Relaxed surfaces of SrBi2Ta2O9 (Cmc21)

Miller indices refer to the conventional cell with roughly a = 25.1 Å, b = 5.5 Å, c = 5.5 Å. A slab's termination, or an adsorbate's site, needn't be the most stable one. Unless it was free, the lattice is the bulk crystal's, which may come from another functional.

A (100) slab (8 Bi, 36 O, 4 Sr and 8 Ta atoms), relaxed in r2SCAN with the first 32 atoms held:
56
Lattice="5.5526 0 0 0 5.5578 0 0 0 40.5242" pbc="T T F"
O 1.628 2.591 13.978
Sr 4.153 2.686 13.978
O 3.925 5.37 13.978
Sr 1.4 5.465 13.978
O 5.503 1.271 15.674
O 0.05 4.049 15.674
O 2.703 1.159 16.08
Ta 1.376 2.67 16.071
O 2.85 3.938 16.08
Ta 4.176 5.449 16.071
O 1.016 2.56 17.917
O 4.536 5.339 17.917
Bi 1.211 0.388 19.002
Bi 4.342 3.167 19.002
O 2.664 1.549 20.268
O 5.44 1.549 20.256
O 0.113 4.328 20.256
O 2.889 4.328 20.268
Bi 3.987 0.388 21.522
Bi 1.565 3.167 21.522
O 3.792 2.56 22.608
O 1.76 5.339 22.608
O 5.479 1.159 24.445
O 0.074 3.938 24.445
Ta 4.153 2.67 24.453
Ta 1.4 5.449 24.453
O 2.726 1.271 24.85
O 2.826 4.049 24.85
O 4.404 2.591 26.546
Sr 1.376 2.686 26.546
O 1.148 5.37 26.546
Sr 4.176 5.465 26.546
O 5.25 1.323 7.684
O 0.303 4.102 7.684
Bi 0.94 0.153 8.78
Bi 4.613 2.932 8.78
O 0.776 2.598 10.105
O 4.777 5.377 10.105
O 2.734 1.192 11.837
O 2.819 3.971 11.837
Ta 1.36 2.653 11.904
Ta 4.192 5.432 11.904
O 5.517 1.259 12.359
O 0.036 4.038 12.359
O 2.74 1.259 28.165
O 2.812 4.038 28.165
Ta 4.136 2.653 28.62
Ta 1.416 5.432 28.62
O 5.51 1.192 28.687
O 0.042 3.971 28.687
O 3.552 2.598 30.419
O 2 5.377 30.419
Bi 3.716 0.153 31.744
Bi 1.837 2.932 31.744
O 2.473 1.323 32.84
O 3.079 4.102 32.84
